Relaxed structures from a DFT study of gaseous W(CO)5(PH3); name: pentacarbonyl(phosphine)tungsten

They can include metastable forms and fragments. An ion may have rearranged or come apart. Learned potentials proposed many of the starting structures.

The neutral form of W(CO)5(PH3) (5 C, 3 H, 5 O, 1 P and 1 W atoms, singlet), relaxed in ωB97X-D3(BJ):
15
pbc="F F F"
W 0.436 0.141 0.081
C -0.147 0.726 1.965
O -0.474 1.051 3.012
C 0.985 -0.449 -1.813
O 1.275 -0.78 -2.869
C 0.892 -1.729 0.808
O 1.131 -2.772 1.212
C 2.329 0.768 0.45
O 3.4 1.121 0.658
C -0.064 2.002 -0.642
O -0.355 3.033 -1.043
P -1.861 -0.617 -0.363
H -2.208 -1.107 -1.64
H -2.934 0.288 -0.214
H -2.405 -1.676 0.397

The cation of W(CO)5(PH3) (5 C, 3 H, 5 O, 1 P and 1 W atoms, charge +1, doublet), relaxed in ωB97X-D3(BJ):
15
pbc="F F F"
W 0.417 0.199 0.052
C -0.199 0.855 1.945
O -0.541 1.222 2.96
C 0.987 -0.477 -1.85
O 1.283 -0.863 -2.872
C 1.154 -1.651 0.706
O 1.552 -2.656 1.043
C 2.306 1.03 0.428
O 3.324 1.476 0.635
C -0.366 2.03 -0.609
O -0.808 3.015 -0.95
P -1.844 -0.834 -0.323
H -2.013 -1.714 -1.407
H -2.956 0.01 -0.494
H -2.297 -1.643 0.736

The anion of W(CO)5(PH3) (5 C, 3 H, 5 O, 1 P and 1 W atoms, charge -1, doublet), relaxed in ωB97X-D3(BJ):
15
pbc="F F F"
W 0.48 0.15 0.103
C -0.167 0.682 1.97
O -0.491 0.998 3.044
C 1.054 -0.405 -1.78
O 1.424 -0.708 -2.842
C 0.877 -1.739 0.781
O 1.147 -2.801 1.177
C 2.325 0.731 0.534
O 3.404 1.071 0.788
C 0.011 2.018 -0.587
O -0.215 3.095 -0.97
P -1.952 -0.615 -0.446
H -2.282 -1.194 -1.705
H -3.023 0.322 -0.42
H -2.59 -1.604 0.353
